Relaxed structures: Pnma Sr3GeO(010) on P21/c TaON(100)

1 cell of Sr3GeO(010) on 2 of TaON(100), with [001] along [011]; the film is strained by +2.7% and −0.1% in the plane and −0.5% along its normal. The learned potential PET-MAD placed the film on the substrate, for up to three pairs of terminations. DFT then relaxed up to 6 Å on each side of the interface, with the rest of the substrate held and the rest of the film rigid, and the same atoms of each slab alone.

The interface (10 Ge, 32 N, 42 O, 30 Sr and 32 Ta atoms), relaxed in r2SCAN+rVV10:
146
Lattice="5.0313 5.1739 0 -5.0313 5.1739 0 0 0 60.48" pbc="T T F"
O 1.349 2.797 7.773
O -3.862 5.383 7.773
O 1.169 5.383 7.773
O 1.348 7.971 7.773
Ta 0.358 3.987 8.918
Ta -2.874 6.575 8.915
Ta 2.157 6.575 8.915
Ta 0.358 9.161 8.918
N -1.252 2.757 9.508
N -1.264 5.346 9.506
N 3.767 5.346 9.506
N -1.252 7.931 9.508
N 1.22 2.645 10.261
N -3.737 5.233 10.26
N 1.295 5.233 10.26
N 1.22 7.819 10.261
Ta -0.277 1.399 10.875
Ta -2.238 3.986 10.873
Ta 2.793 3.986 10.873
Ta -0.277 6.573 10.875
O -1.636 2.288 12.001
O -0.88 4.875 12
O 4.152 4.875 12
O -1.636 7.462 12.001
O 0.858 1.373 12.654
O -3.372 3.96 12.652
O 1.659 3.96 12.652
O 0.857 6.547 12.654
Ta 0.225 4.829 13.757
Ta -2.74 7.416 13.757
Ta 2.291 7.416 13.757
Ta 0.225 10.003 13.757
N -1.226 3.582 14.489
N -1.29 6.169 14.489
N 3.742 6.169 14.489
N -1.226 8.756 14.489
N 1.226 3.473 15.048
N -3.742 6.06 15.048
N 1.29 6.06 15.048
N 1.226 8.647 15.048
Ta -0.225 2.226 15.779
Ta -2.291 4.813 15.779
Ta 2.74 4.813 15.779
Ta -0.225 7.4 15.779
O -1.652 3.083 16.903
O -0.864 5.67 16.903
O 4.168 5.67 16.903
O -1.652 8.257 16.903
O 0.864 2.208 17.521
O -3.379 4.795 17.521
O 1.652 4.795 17.521
O 0.864 7.382 17.521
Ta 0.225 0.478 18.645
Ta -2.74 3.065 18.645
Ta 2.291 3.065 18.645
Ta 0.225 5.652 18.645
N -1.29 1.818 19.377
N -1.226 4.405 19.377
N 3.805 4.405 19.377
N -1.29 6.992 19.377
N 1.29 1.709 19.936
N -3.805 4.296 19.936
N 1.226 4.296 19.936
N 1.29 6.883 19.936
Ta -0.225 3.049 20.667
Ta -2.291 5.636 20.667
Ta 2.74 5.636 20.667
Ta -0.225 8.223 20.667
O -0.864 1.323 21.787
O -1.65 3.91 21.784
O 3.365 3.906 21.782
O -0.857 6.495 21.785
O 0.873 3.019 22.424
O -3.373 5.619 22.429
O 1.639 5.606 22.432
O 0.89 8.196 22.414
Ta 0.247 1.319 23.533
Ta -2.739 3.905 23.544
Ta 0.246 6.493 23.534
Ta 2.242 3.908 23.557
N -1.274 2.635 24.186
N -1.197 5.207 24.189
N 3.819 5.197 24.152
N -1.288 7.819 24.161
N 1.253 2.565 24.924
N -3.776 5.172 24.897
N 1.257 5.183 24.93
N 1.256 7.755 24.901
Ta -2.2 6.473 25.438
Ta 2.83 6.516 25.438
Ta -0.282 9.085 25.448
Ta -0.268 3.905 25.655
O -1.517 2.571 26.71
O -1.554 5.152 26.682
O 3.907 5.189 26.741
O -1.131 7.713 26.735
O 0.608 3.899 27.419
Sr 2.687 3.88 28.439
Sr -0.316 5.928 28.5
Sr -0.312 1.873 28.579
Ge -2.556 6.535 30.54
Sr 0.854 9.05 30.468
Ge 2.494 6.343 30.572
Sr 2.639 3.851 32.519
Sr 0.002 6.248 32.605
O 0.242 8.938 32.844
Sr 0.216 1.26 32.98
O 0.203 3.801 33.123
Sr -2.245 3.661 33.189
Sr 0.59 4.028 35.415
Ge -2.34 6.42 35.414
Ge 2.695 6.466 35.415
Sr 0.014 8.594 35.414
Sr 0.023 1.172 37.627
Sr -2.252 4.015 37.621
O 0.262 3.757 37.919
O 0.263 8.928 37.92
Sr 2.776 3.499 38.219
Sr 0.506 6.342 38.213
Sr -0.062 3.486 40.424
Ge 2.864 6.221 40.425
Ge -2.17 6.267 40.423
Sr 0.515 9.265 40.425
Sr 2.776 3.498 42.63
Sr 0.504 6.343 42.637
O 0.263 3.756 42.928
O 0.261 8.928 42.928
Sr 0.023 1.171 43.221
Sr -2.251 4.013 43.23
Sr 0.59 4.028 45.434
Ge -2.34 6.42 45.433
Ge 2.695 6.466 45.433
Sr 0.014 8.594 45.433
Sr -0.028 1.184 47.611
Sr -2.226 4.076 47.6
O 0.232 3.688 47.906
O 0.324 8.961 47.975
Sr 2.754 3.432 48.306
Sr 0.565 6.306 48.304
Ge 2.866 5.912 50.431
Ge -2.007 6.231 50.357
Sr 0.61 9.48 50.438
Sr -0.393 3.26 50.663
Sr 0.497 6.118 52.444
Sr 2.609 3.29 52.533
O 0.537 3.934 52.673

The strained slab of Pnma Sr3GeO(010) alone (10 Ge, 10 O and 30 Sr atoms), relaxed in r2SCAN+rVV10:
50
Lattice="5.0313 5.1739 0 -5.0313 5.1739 0 0 0 38.4" pbc="T T F"
O 0.562 3.912 6.941
Sr 2.632 3.262 7.112
Sr 0.544 6.095 7.206
Sr -0.344 3.24 8.977
Ge 2.88 5.89 9.239
Sr 0.636 9.429 9.235
Ge -1.982 6.225 9.283
Sr 2.768 3.42 11.348
Sr 0.567 6.276 11.354
O 0.257 3.671 11.729
O 0.342 8.934 11.656
Sr 0.009 1.153 12.032
Sr -2.199 4.026 12.04
Sr 0.616 3.997 14.191
Ge -2.315 6.39 14.19
Ge 2.72 6.435 14.191
Sr 0.04 8.563 14.191
Sr 0.048 1.141 16.403
Sr -2.226 3.985 16.397
O 0.288 3.726 16.695
O 0.288 8.897 16.696
Sr 2.802 3.468 16.995
Sr 0.531 6.312 16.988
Sr -0.036 3.455 19.2
Ge -2.145 6.236 19.199
Ge 2.889 6.191 19.201
Sr 0.54 9.234 19.201
Sr 2.802 3.467 21.406
Sr 0.53 6.312 21.413
O 0.289 3.725 21.704
O 0.286 8.898 21.704
Sr 0.048 1.14 21.997
Sr -2.226 3.983 22.006
Sr 0.616 3.997 24.21
Ge -2.315 6.39 24.209
Ge 2.72 6.435 24.209
Sr 0.04 8.563 24.209
Sr -0.003 1.154 26.387
Sr -2.2 4.046 26.376
O 0.257 3.657 26.682
O 0.349 8.931 26.751
Sr 2.78 3.401 27.081
Sr 0.59 6.275 27.08
Ge -1.981 6.2 29.133
Ge 2.892 5.881 29.207
Sr 0.635 9.45 29.214
Sr -0.368 3.229 29.439
Sr 0.522 6.088 31.22
Sr 2.635 3.259 31.309
O 0.563 3.903 31.449
